Relaxed point defects in VAg3Se4 (P-43m)

Each is one defect in a periodic cell, named by the atoms that it adds and removes. Nearby atoms may have rearranged, and its site needn't be the most stable one. Unless it was free, the lattice is the bulk crystal's, which may come from another functional.

One Ag vacancy (Ag23Se32V8), relaxed in r2SCAN:
63
Lattice="12.3253 0 0 0 12.3253 0 0 0 12.3253" pbc="T T T"
V 0.023 0 0
V 6.14 0 0
Ag 9.244 0 0
V 0.004 6.163 0
Ag 3.081 6.163 0
V 6.158 6.163 0
Ag 9.244 6.163 0
Ag 0.06 3.025 0.081
Ag 6.103 9.3 0.081
Se 1.52 1.25 1.25
Se 4.642 11.076 1.25
Se 7.516 1.377 1.377
Se 4.796 4.774 1.355
Se 10.964 4.784 1.368
Se 7.524 7.542 1.368
Se 1.367 7.551 1.355
Se 10.972 10.949 1.377
Ag 0.06 0.081 3.025
Ag 6.103 12.244 3.025
Ag 0.006 6.171 3.073
Ag 6.157 6.155 3.073
Se 4.796 1.355 4.774
Se 10.964 1.368 4.784
Se 1.372 4.79 4.79
Se 7.533 4.79 4.79
Se 4.791 7.536 4.79
Se 10.955 7.535 4.79
Se 1.367 10.97 4.774
Se 7.524 10.957 4.784
V 0.004 0 6.163
Ag 3.081 0 6.163
V 6.158 0 6.163
Ag 9.244 0 6.163
Ag 0.006 3.073 6.171
Ag 6.157 3.073 6.155
V 0.001 6.163 6.163
Ag 3.081 6.163 6.163
V 6.161 6.163 6.163
Ag 9.244 6.163 6.163
Ag 0.006 9.253 6.155
Ag 6.157 9.253 6.171
Se 7.524 1.368 7.542
Se 4.791 4.79 7.536
Se 10.955 4.79 7.535
Se 1.372 7.536 7.536
Se 7.533 7.535 7.535
Se 10.964 10.957 7.542
Se 1.367 1.355 7.551
Se 4.796 10.97 7.551
Ag 6.103 0.081 9.3
Ag 0.006 6.155 9.253
Ag 6.157 6.171 9.253
Ag 0.06 12.244 9.3
Se 10.972 1.377 10.949
Se 7.516 10.949 10.949
Se 1.367 4.774 10.97
Se 7.524 4.784 10.957
Se 10.964 7.542 10.957
Se 4.796 7.551 10.97
Se 4.642 1.25 11.076
Se 1.52 11.076 11.076
Ag 6.103 3.025 12.244
Ag 0.06 9.3 12.244
